Relaxed surfaces of Pd6Te (R-3m)

Miller indices refer to the conventional cell with roughly a = 4.5 Å, c = 19.4 Å. A slab's termination, or an adsorbate's site, needn't be the most stable one. Unless it was free, the lattice is the bulk crystal's, which may come from another functional.

A (0001) slab with CO2H added as an adsorbate (CHO2Pd48Te8), relaxed in r2SCAN with the first 30 atoms held:
60
Lattice="4.4863 7.7705 0 -4.4863 7.7705 0 0 0 27.0495" pbc="T T F"
Te 0 0.005 6.188
Te 0 7.775 6.188
Pd 0 2.584 6.943
Pd -2.243 6.479 6.857
Pd 2.243 6.479 6.857
Pd 0 10.354 6.943
Pd 0 5.195 7.723
Pd -2.243 9.075 7.702
Pd 2.243 9.075 7.702
Pd 0 12.966 7.723
Pd -2.243 11.651 8.501
Pd 2.243 11.651 8.501
Pd 0 0.016 8.715
Pd 0 7.787 8.715
Pd 0 2.59 9.587
Pd -2.243 6.475 9.587
Pd 2.243 6.475 9.587
Pd 0 10.361 9.587
Pd 0 5.18 10.372
Pd -2.243 9.066 10.372
Pd 2.243 9.066 10.372
Pd 0 12.951 10.372
Pd 0 0 11.398
Pd -2.243 3.885 11.398
Pd 2.243 3.885 11.398
Pd 0 7.771 11.398
Te 0 2.59 12.275
Te -2.243 6.475 12.275
Te 2.243 6.475 12.275
Te 0 10.361 12.275
Pd -2.246 9.105 13.107
Pd 2.244 9.064 13.102
Pd 0.045 5.168 13.167
Pd -0.052 12.933 13.159
Pd -2.247 3.928 14.174
Pd 0.024 7.782 14.183
Pd 4.453 7.764 14.188
Pd 2.235 3.877 14.373
Pd -0.062 2.604 14.912
Pd -2.241 6.521 14.867
Pd 0.051 10.386 14.924
Pd 2.228 6.415 15.022
Pd 2.24 8.953 15.844
Pd -2.245 9.173 15.81
Pd -0.072 5.163 16.007
Pd 0.064 12.956 15.991
Pd -4.399 7.736 16.826
Pd -0.085 7.719 16.816
Pd 2.225 11.511 16.809
Pd 2.255 4.148 16.985
Pd -2.241 6.264 17.517
Pd 0.121 2.567 17.623
Pd -0.135 10.299 17.643
Pd 2.242 6.824 17.733
Te -2.267 8.726 18.309
Te 2.242 9.391 18.382
O -2.047 11.803 19.154
O 2.484 6.203 19.769
C 2.521 4.975 19.986
H 2.637 4.668 21.039
